Relaxed point defects in Ca2Ge7O16 (P-4b2)

Each is one defect in a periodic cell, named by the atoms that it adds and removes. Nearby atoms may have rearranged, and its site needn't be the most stable one. Unless it was free, the lattice is the bulk crystal's, which may come from another functional.

Te in place of one Ge atom (Ca8Ge27O64Te, charge +2), loosely relaxed in r2SCAN:
100
Lattice="0 0 9.3027 11.3725 0 0 0 11.3725 0" pbc="T T T"
Ge 7.228 1.538 -0.001
Ca 9.495 3.805 -0.001
Ge 9.862 7.188 0.014
Ca 7.696 9.544 0.008
O 2.477 5.404 1.018
O 8.883 5.964 1.031
O 3.165 11.092 1.038
O 8.152 0.311 1.082
O 5.685 1.329 1.118
O 1.969 2.685 1.063
O 7.62 3.033 1.069
O 3.771 8.357 1.087
O 9.452 8.686 1.099
O 0.014 4.308 1.183
O 11.361 6.999 1.178
O 5.706 10.087 1.177
O 10.61 1.577 1.528
O 4.881 4.083 1.536
O 6.469 7.253 1.556
O 0.795 9.779 1.558
Ge 0.745 2.185 2.252
Ge 6.425 3.572 2.266
Ge 11.36 5.657 2.331
Ge 4.975 7.747 2.346
Ge 10.635 9.226 2.3
Ge 5.742 0.111 2.378
Ge 9.271 0.75 2.384
Ge 3.51 4.913 2.361
Ge 7.853 6.417 2.387
Ge 2.085 10.643 2.438
O 1.613 0.83 3.098
O 7.242 4.912 3.122
O 4.044 6.451 3.109
O 9.809 10.594 3.118
O 4.343 11.351 3.449
O 5.989 2.409 3.536
O 1.337 5.662 3.472
O 10.003 5.692 3.464
O 7.056 11.363 3.523
O 8.732 1.931 3.596
O 0.282 3.205 3.614
O 3.002 3.728 3.569
O 8.358 7.634 3.573
O 11.091 8.158 3.625
O 5.397 8.89 3.611
O 2.68 9.429 3.575
Ca 3.786 1.878 4.628
Ge 9.853 7.194 4.649
Ca 1.863 7.546 4.65
Ge 7.23 1.543 4.65
Ca 9.499 3.809 4.651
Ge 1.511 4.164 4.651
Ca 7.567 9.469 4.672
Ge 4.178 9.863 4.651
O 1.95 2.668 5.726
O 7.62 3.043 5.707
O 2.474 5.402 5.676
O 8.895 5.966 5.687
O 3.744 8.364 5.724
O 9.416 8.684 5.732
O 3.205 11.081 5.688
O 8.095 0.3 5.767
O 5.679 1.367 5.779
O 0.009 4.314 5.837
O 11.352 7.02 5.828
O 5.668 10.026 5.852
O 10.598 1.554 6.178
O 4.91 4.121 6.183
O 6.519 7.3 6.201
O 0.765 9.729 6.188
Ge 5.8 0.052 6.923
Ge 0.732 2.163 6.912
Ge 6.438 3.583 6.917
Ge 4.958 7.771 6.862
Ge 10.601 9.194 6.94
Ge 9.259 0.736 7.036
Ge 3.542 4.946 7
Ge 11.348 5.672 6.969
Ge 7.872 6.43 7.047
Ge 2.062 10.658 6.951
O 1.566 0.779 7.741
O 4.097 6.478 7.741
O 7.264 4.924 7.772
O 9.771 10.563 7.765
O 4.403 0.018 8.121
O 1.318 5.671 8.122
O 10.001 5.696 8.12
O 8.723 1.931 8.232
O 6.001 2.465 8.221
O 3.005 3.763 8.201
O 8.375 7.652 8.236
O 2.671 9.456 8.213
O 7.018 11.368 8.184
O 0.281 3.193 8.269
O 11.094 8.161 8.282
O 5.41 8.847 8.262
Ca 3.861 2.007 9.292
Ge 1.506 4.172 9.285
Ca 1.836 7.517 9.301
Te 4.203 9.886 9.299

Te in place of one Ge atom (Ca8Ge27O64Te), loosely relaxed in r2SCAN:
100
Lattice="0 0 9.3027 11.3725 0 0 0 11.3725 0" pbc="T T T"
Ge 7.149 1.533 0.008
Ca 9.493 3.791 0.058
O 2.519 5.621 0.971
O 3.155 11.09 1.018
O 7.994 0.238 1.064
O 7.592 3.006 1.102
O 8.912 5.974 1.053
O 11.37 7.003 1.139
O 3.734 8.372 1.064
O 9.432 8.71 1.067
O 5.659 10.045 1.138
O 5.621 1.372 1.164
O 0.084 4.306 1.166
O 2.434 3.161 1.258
O 4.965 4.204 1.519
O 6.452 7.247 1.54
O 0.717 9.892 1.597
O 10.192 1.674 1.673
Te 0.746 2.046 1.97
Ge 5.695 0.007 2.285
Ge 6.409 3.569 2.309
Ge 3.468 4.851 2.282
Ge 11.367 5.677 2.301
Ge 4.893 7.746 2.269
Ge 10.576 9.273 2.303
Ge 7.81 6.42 2.368
Ge 2.167 10.601 2.402
Ge 8.944 0.698 2.492
O 7.319 4.889 3.134
O 4.033 6.41 3.073
O 1.67 0.754 3.217
O 9.651 10.559 3.153
O 1.354 5.586 3.426
O 4.358 11.301 3.446
O 7.037 0.037 3.462
O 0.371 3.071 3.545
O 10.06 5.663 3.489
O 5.921 2.489 3.626
O 8.37 7.611 3.566
O 11.083 8.156 3.579
O 5.398 8.833 3.582
O 2.682 9.363 3.553
O 8.59 1.976 3.678
O 3.116 3.772 3.671
Ca 3.753 1.798 4.589
Ge 1.563 4.122 4.635
Ge 9.871 7.192 4.635
Ca 1.93 7.473 4.582
Ca 7.573 9.482 4.629
Ge 4.182 9.803 4.621
Ge 7.123 1.562 4.725
Ca 9.478 3.797 4.661
O 8.121 0.305 5.719
O 1.959 2.643 5.73
O 2.455 5.407 5.674
O 8.918 5.968 5.7
O 3.751 8.325 5.7
O 9.437 8.689 5.719
O 3.206 11.035 5.654
O 5.622 1.317 5.82
O 7.609 3.034 5.792
O 0.032 4.268 5.833
O 0.014 6.987 5.766
O 5.682 9.996 5.804
O 4.989 4.205 6.142
O 6.513 7.304 6.185
O 0.747 9.835 6.198
O 10.566 1.62 6.265
Ge 0.753 2.164 6.943
Ge 3.611 5.009 6.94
Ge 11.36 5.67 6.939
Ge 4.976 7.863 6.9
Ge 10.607 9.261 6.93
Ge 6.439 3.626 6.977
Ge 7.853 6.452 7.026
Ge 2.141 10.634 7.005
Ge 5.664 11.337 6.963
Ge 9.191 0.759 7.054
O 1.609 0.791 7.748
O 4.137 6.51 7.723
O 7.298 4.954 7.812
O 9.739 10.592 7.767
O 6.998 0.032 8.118
O 3.092 3.828 8.145
O 1.337 5.732 8.077
O 10.042 5.673 8.129
O 4.316 11.362 8.106
O 8.377 7.641 8.231
O 11.074 8.17 8.238
O 5.403 8.928 8.241
O 2.672 9.434 8.198
O 8.677 1.945 8.273
O 5.952 2.52 8.259
O 0.438 3.166 8.371
Ca 3.821 1.926 9.201
Ge 1.662 4.316 9.26
Ge 9.865 7.203 9.298
Ca 1.862 7.617 9.266
Ca 7.549 9.498 9.287
Ge 4.157 9.865 9.296

Te in place of one Ge atom (Ca8Ge27O64Te, charge +1, atomic moments summing to 0.8 μB), loosely relaxed in r2SCAN:
100
Lattice="0 0 9.3027 11.3725 0 0 0 11.3725 0" pbc="T T T"
Ca 9.459 3.815 0.024
Ge 9.86 7.199 0.001
O 8.055 0.247 1.018
O 2.489 5.466 1.024
O 3.188 11.088 1.011
O 2.212 2.852 1.107
O 7.593 3.015 1.091
O 8.913 5.974 1.067
O 0.009 6.946 1.118
O 3.737 8.368 1.062
O 9.443 8.702 1.068
O 5.672 10.03 1.144
O 5.649 1.36 1.156
O 0.062 4.226 1.256
O 6.455 7.249 1.54
O 10.235 1.612 1.566
O 4.909 4.163 1.561
O 0.735 9.848 1.558
Te 0.658 2.149 2.084
Ge 5.691 0.002 2.286
Ge 6.409 3.567 2.297
Ge 11.349 5.677 2.333
Ge 4.93 7.818 2.263
Ge 10.591 9.268 2.293
Ge 3.525 4.957 2.377
Ge 7.811 6.425 2.379
Ge 2.157 10.599 2.353
Ge 8.939 0.67 2.487
O 1.624 0.78 3.124
O 7.279 4.903 3.13
O 4.043 6.5 3.11
O 9.703 10.57 3.149
O 7.084 0.049 3.418
O 1.336 5.62 3.464
O 10.037 5.664 3.507
O 4.374 11.35 3.463
O 8.644 1.99 3.637
O 5.945 2.487 3.621
O 3.01 3.744 3.583
O 8.363 7.619 3.576
O 11.083 8.136 3.56
O 5.409 8.891 3.584
O 2.68 9.413 3.55
O 0.296 3.105 3.66
Ca 3.798 1.856 4.624
Ge 9.864 7.205 4.644
Ca 1.913 7.531 4.602
Ca 7.579 9.494 4.635
Ge 4.18 9.844 4.627
Ge 7.161 1.571 4.704
Ca 9.477 3.814 4.714
Ge 1.548 4.172 4.69
O 8.151 0.313 5.689
O 1.956 2.668 5.742
O 2.507 5.422 5.671
O 8.929 5.982 5.722
O 3.749 8.355 5.7
O 9.445 8.706 5.715
O 3.204 11.07 5.658
O 5.661 1.327 5.813
O 7.616 3.041 5.774
O 0.017 7.018 5.778
O 5.689 10.009 5.797
O 0.037 4.318 5.859
O 4.963 4.167 6.154
O 6.494 7.291 6.176
O 0.759 9.831 6.198
O 10.575 1.61 6.251
Ge 0.75 2.145 6.945
Ge 4.965 7.86 6.896
Ge 10.619 9.256 6.933
Ge 9.198 0.751 7.049
Ge 6.44 3.609 6.965
Ge 3.613 4.997 6.976
Ge 11.35 5.716 6.963
Ge 7.833 6.455 7.028
Ge 2.147 10.633 7.008
Ge 5.69 11.346 6.951
O 4.128 6.51 7.739
O 1.626 0.795 7.757
O 7.291 4.943 7.8
O 9.745 10.587 7.769
O 7.029 0.034 8.098
O 1.344 5.705 8.095
O 4.342 11.342 8.093
O 8.679 1.961 8.245
O 3.084 3.8 8.172
O 10.046 5.675 8.152
O 8.371 7.634 8.234
O 11.08 8.149 8.235
O 5.413 8.911 8.241
O 2.675 9.428 8.202
O 5.958 2.511 8.254
O 0.375 3.164 8.353
Ca 3.843 1.873 9.18
Ge 1.62 4.25 9.233
Ge 7.166 1.534 9.296
Ca 1.88 7.584 9.276
Ca 7.569 9.504 9.27
Ge 4.171 9.852 9.281

Te in place of one Ge atom (Ca8Ge27O64Te, charge +2), loosely relaxed in HSE06:
100
Lattice="0 0 9.3027 11.3725 0 0 0 11.3725 0" pbc="T T T"
O 8.197 0.271 0.993
O 1.991 2.628 0.979
O 2.433 5.337 1.038
O 3.22 11.1 1.042
O 7.632 2.999 1.097
O 8.889 5.97 1.065
O 0.005 6.837 1.089
O 3.724 8.379 1.076
O 9.458 8.673 1.067
O 5.732 1.332 1.175
O 5.681 10.027 1.164
O 0.032 4.107 1.392
O 0.746 9.786 1.531
O 10.485 1.522 1.562
O 4.872 4.044 1.587
O 6.44 7.255 1.559
Te 0.636 2.314 2.185
Ge 6.43 3.53 2.287
Ge 4.918 7.823 2.264
Ge 10.6 9.242 2.282
Ge 2.117 10.613 2.307
Ge 5.706 11.36 2.315
Ge 3.526 4.914 2.373
Ge 11.323 5.673 2.383
Ge 7.796 6.421 2.379
Ge 8.997 0.644 2.499
O 1.506 0.836 2.969
O 7.232 4.904 3.102
O 4.026 6.466 3.058
O 9.774 10.566 3.143
O 7.142 0.036 3.396
O 4.413 0.02 3.506
O 2.89 3.679 3.503
O 1.303 5.627 3.505
O 9.993 5.658 3.515
O 11.07 8.087 3.526
O 8.715 1.979 3.613
O 6.001 2.468 3.629
O 8.345 7.614 3.574
O 5.35 8.895 3.594
O 2.627 9.513 3.578
O 0.243 3.101 3.78
Ge 9.839 7.213 4.646
Ca 1.892 7.577 4.605
Ge 4.155 9.884 4.642
Ge 7.216 1.553 4.7
Ca 3.862 1.907 4.694
Ge 1.55 4.207 4.74
Ca 7.548 9.466 4.662
Ca 9.459 3.841 4.761
O 8.187 0.306 5.682
O 2.57 5.415 5.655
O 8.913 6.005 5.734
O 3.724 8.39 5.712
O 9.452 8.718 5.699
O 3.206 11.103 5.692
O 5.723 1.321 5.834
O 1.961 2.696 5.763
O 7.637 3.026 5.769
O 0.003 7.046 5.783
O 5.673 10.023 5.812
O 0.043 4.377 5.857
O 4.957 4.099 6.171
O 6.472 7.311 6.181
O 0.783 9.797 6.212
O 10.585 1.628 6.253
Ge 0.755 2.135 6.946
Ge 4.946 7.884 6.893
Ge 10.632 9.235 6.923
Ge 9.23 0.739 7.042
Ge 6.455 3.567 6.957
Ge 3.642 4.986 6.982
Ge 11.353 5.755 6.97
Ge 7.798 6.461 7.022
Ge 2.142 10.634 7.019
Ge 5.71 11.347 6.978
O 4.145 6.502 7.723
O 9.789 10.583 7.745
O 1.598 0.79 7.756
O 7.28 4.931 7.763
O 7.059 0.016 8.113
O 1.372 5.702 8.076
O 4.377 11.364 8.131
O 8.713 1.951 8.233
O 3.108 3.775 8.177
O 10.062 5.67 8.156
O 8.359 7.618 8.232
O 11.066 8.124 8.232
O 5.394 8.911 8.249
O 2.674 9.455 8.23
O 6.004 2.496 8.274
O 0.343 3.215 8.309
Ge 1.626 4.217 9.151
Ge 7.224 1.514 9.296
Ca 3.917 1.882 9.256
Ca 9.418 3.844 9.281
Ge 9.843 7.18 9.298
Ca 1.868 7.592 9.285
Ca 7.57 9.487 9.287
Ge 4.177 9.861 9.294

Te in place of one Ge atom (Ca8Ge27O64Te, charge +1, atomic moments summing to 0.8 μB), loosely relaxed in HSE06:
100
Lattice="0 0 9.3027 11.3725 0 0 0 11.3725 0" pbc="T T T"
Ca 9.453 3.819 0.023
O 8.058 0.26 1.024
O 2.488 5.45 1.027
O 3.184 11.076 1.015
O 2.205 2.844 1.104
O 7.591 3.011 1.09
O 8.908 5.983 1.066
O 0.003 6.936 1.121
O 3.739 8.365 1.06
O 9.446 8.7 1.065
O 5.668 10.033 1.144
O 5.656 1.354 1.155
O 0.065 4.227 1.25
O 10.253 1.628 1.599
O 4.912 4.16 1.578
O 6.452 7.251 1.559
O 0.728 9.851 1.577
Te 0.668 2.176 2.092
Ge 5.692 0.002 2.284
Ge 6.415 3.564 2.296
Ge 11.351 5.67 2.334
Ge 4.926 7.821 2.263
Ge 10.584 9.263 2.293
Ge 3.524 4.949 2.378
Ge 7.813 6.428 2.379
Ge 2.159 10.592 2.355
Ge 8.94 0.677 2.489
O 1.615 0.782 3.087
O 7.283 4.903 3.11
O 4.041 6.495 3.091
O 9.7 10.574 3.131
O 7.084 0.053 3.417
O 1.329 5.621 3.469
O 10.038 5.667 3.503
O 4.382 11.347 3.464
O 8.641 1.984 3.644
O 5.959 2.487 3.618
O 3.012 3.747 3.586
O 8.363 7.615 3.576
O 11.072 8.141 3.56
O 5.397 8.891 3.582
O 2.677 9.416 3.555
O 0.303 3.111 3.653
Ca 3.8 1.854 4.618
Ge 9.861 7.207 4.643
Ca 1.911 7.529 4.606
Ca 7.577 9.492 4.635
Ge 4.177 9.843 4.627
Ge 7.165 1.575 4.708
Ca 9.47 3.822 4.712
Ge 1.553 4.172 4.688
O 8.149 0.321 5.693
O 1.953 2.668 5.736
O 2.508 5.411 5.675
O 8.925 5.994 5.722
O 3.753 8.356 5.699
O 9.448 8.705 5.713
O 3.202 11.061 5.66
O 5.665 1.322 5.813
O 7.614 3.045 5.773
O 0.011 7.013 5.78
O 5.687 10.017 5.796
O 0.037 4.322 5.85
O 4.965 4.165 6.171
O 6.491 7.296 6.192
O 0.758 9.829 6.216
O 10.577 1.614 6.275
Ge 0.758 2.147 6.943
Ge 4.961 7.862 6.895
Ge 10.615 9.252 6.931
Ge 9.195 0.754 7.049
Ge 6.444 3.608 6.964
Ge 3.612 4.994 6.977
Ge 11.354 5.711 6.96
Ge 7.833 6.459 7.027
Ge 2.151 10.627 7.009
Ge 5.689 11.346 6.954
O 1.628 0.792 7.738
O 4.125 6.509 7.72
O 9.745 10.589 7.749
O 7.293 4.946 7.782
O 7.023 0.033 8.102
O 1.34 5.698 8.097
O 10.052 5.675 8.149
O 4.346 11.341 8.097
O 8.683 1.954 8.25
O 3.088 3.804 8.175
O 8.371 7.631 8.234
O 11.069 8.151 8.234
O 5.4 8.911 8.237
O 2.672 9.43 8.207
O 5.971 2.511 8.25
O 0.387 3.163 8.348
Ca 3.853 1.874 9.184
Ge 1.625 4.244 9.23
Ge 7.169 1.534 9.295
Ge 9.857 7.198 9.301
Ca 1.877 7.579 9.277
Ca 7.564 9.505 9.271
Ge 4.168 9.85 9.282

Te in place of one Ge atom (Ca8Ge27O64Te), relaxed in HSE06:
100
Lattice="0 0 9.3027 11.3725 0 0 0 11.3725 0" pbc="T T T"
Ge 7.153 1.532 0.008
Ca 9.491 3.789 0.061
O 2.515 5.603 0.975
O 3.154 11.078 1.024
O 8 0.251 1.067
O 7.59 3.003 1.102
O 8.907 5.983 1.054
O 11.363 6.995 1.141
O 3.739 8.369 1.062
O 9.435 8.708 1.066
O 5.659 10.049 1.138
O 5.629 1.366 1.164
O 2.425 3.152 1.246
O 0.086 4.305 1.167
O 4.968 4.198 1.533
O 6.447 7.245 1.559
O 0.709 9.893 1.61
O 10.208 1.676 1.702
Te 0.744 2.069 1.973
Ge 5.694 0.006 2.285
Ge 6.413 3.564 2.308
Ge 3.472 4.846 2.282
Ge 11.368 5.673 2.302
Ge 4.889 7.746 2.27
Ge 10.57 9.272 2.303
Ge 7.811 6.422 2.369
Ge 2.162 10.599 2.401
Ge 8.947 0.702 2.493
O 7.321 4.888 3.114
O 4.03 6.406 3.057
O 9.648 10.561 3.139
O 1.661 0.763 3.175
O 1.347 5.588 3.431
O 4.365 11.302 3.449
O 7.037 0.039 3.459
O 0.38 3.085 3.539
O 10.062 5.665 3.485
O 5.935 2.489 3.624
O 8.369 7.605 3.568
O 11.068 8.159 3.577
O 5.384 8.836 3.578
O 2.678 9.372 3.555
O 8.591 1.968 3.684
O 3.106 3.774 3.668
Ca 3.755 1.799 4.587
Ge 1.564 4.126 4.639
Ge 9.869 7.194 4.635
Ca 1.928 7.474 4.586
Ca 7.572 9.483 4.628
Ge 4.178 9.804 4.619
Ge 7.128 1.563 4.726
Ca 9.471 3.803 4.662
O 8.122 0.315 5.725
O 1.952 2.644 5.726
O 2.462 5.399 5.675
O 8.914 5.98 5.7
O 3.755 8.329 5.699
O 9.441 8.689 5.718
O 3.205 11.027 5.659
O 5.63 1.313 5.82
O 7.605 3.035 5.79
O 0.031 4.278 5.828
O 0.008 6.983 5.769
O 5.679 10.003 5.801
O 4.992 4.205 6.155
O 6.511 7.31 6.202
O 0.746 9.832 6.215
O 10.569 1.624 6.291
Ge 0.761 2.16 6.944
Ge 3.613 5.007 6.941
Ge 11.359 5.669 6.941
Ge 4.973 7.866 6.899
Ge 10.605 9.256 6.929
Ge 6.443 3.625 6.974
Ge 7.852 6.457 7.026
Ge 2.143 10.627 7.007
Ge 5.663 11.337 6.963
Ge 9.19 0.759 7.056
O 1.619 0.789 7.732
O 4.137 6.51 7.704
O 7.297 4.957 7.793
O 9.736 10.59 7.751
O 6.992 0.033 8.119
O 3.1 3.835 8.147
O 1.333 5.723 8.078
O 10.045 5.672 8.13
O 4.322 11.359 8.11
O 8.377 7.637 8.232
O 11.063 8.169 8.236
O 5.391 8.928 8.237
O 2.67 9.435 8.204
O 8.679 1.938 8.276
O 5.968 2.521 8.255
O 0.454 3.162 8.366
Ca 3.834 1.93 9.205
Ge 1.668 4.307 9.257
Ge 9.862 7.203 9.299
Ca 1.859 7.608 9.269
Ca 7.546 9.503 9.287
Ge 4.155 9.862 9.299
